Relaxed surfaces of ZnPt3 (P2/m)

Miller indices refer to the conventional cell with roughly a = 4.7 Å, b = 2.8 Å, c = 9.2 Å, beta = 102.1°. A slab's termination, or an adsorbate's site, needn't be the most stable one. Unless it was free, the lattice is the bulk crystal's, which may come from another functional.

A (001) slab (6 Pt and 2 Zn atoms), relaxed in RPBE:
8
Lattice="2.8183 0 0 0 4.7883 0 0 0 21.0126" pbc="T T F"
Pt 0 2.491 7.132
Pt 1.409 0.107 7.161
Zn 0 0.924 9.326
Pt 1.409 3.329 9.484
Pt 1.409 1.46 11.528
Zn 0 3.864 11.687
Pt 0 2.298 13.88
Pt 1.409 4.681 13.852

A (001) slab with O added as an adsorbate (1 O, 12 Pt and 4 Zn atoms), relaxed in RPBE with the first 8 atoms held:
17
Lattice="2.8183 4.7883 0 -2.8183 4.7883 0 0 0 21.0126" pbc="T T F"
Pt 0 2.491 5.882
Pt -1.409 4.895 5.911
Pt 1.409 4.895 5.911
Pt 0 7.279 5.882
Zn 0 0.924 8.076
Zn 0 5.713 8.076
Pt -1.409 3.329 8.234
Pt 1.409 3.329 8.234
Pt 1.409 6.22 10.265
Zn -0.002 3.837 10.428
Pt -1.409 6.243 10.356
Zn 0.002 8.625 10.428
Pt -1.409 4.633 12.614
Pt 1.409 4.583 12.572
Pt 0.053 2.162 12.694
Pt -0.053 6.951 12.694
O -1.409 2.978 13.882

A (001) slab with O added as an adsorbate (1 O, 12 Pt and 4 Zn atoms), relaxed in RPBE with the first 8 atoms held:
17
Lattice="2.8183 4.7883 0 -2.8183 4.7883 0 0 0 21.0126" pbc="T T F"
Pt 0 2.491 5.882
Pt -1.409 4.895 5.911
Pt 1.409 4.895 5.911
Pt 0 7.279 5.882
Zn 0 0.924 8.076
Zn 0 5.713 8.076
Pt -1.409 3.329 8.234
Pt 1.409 3.329 8.234
Pt -1.424 6.19 10.286
Pt 1.424 6.19 10.286
Zn 0 3.829 10.43
Zn 0 8.603 10.428
Pt 0 7.09 12.618
Pt 0 2.263 12.697
Pt -1.453 4.729 12.672
Pt 1.453 4.729 12.672
O 0 3.895 13.91
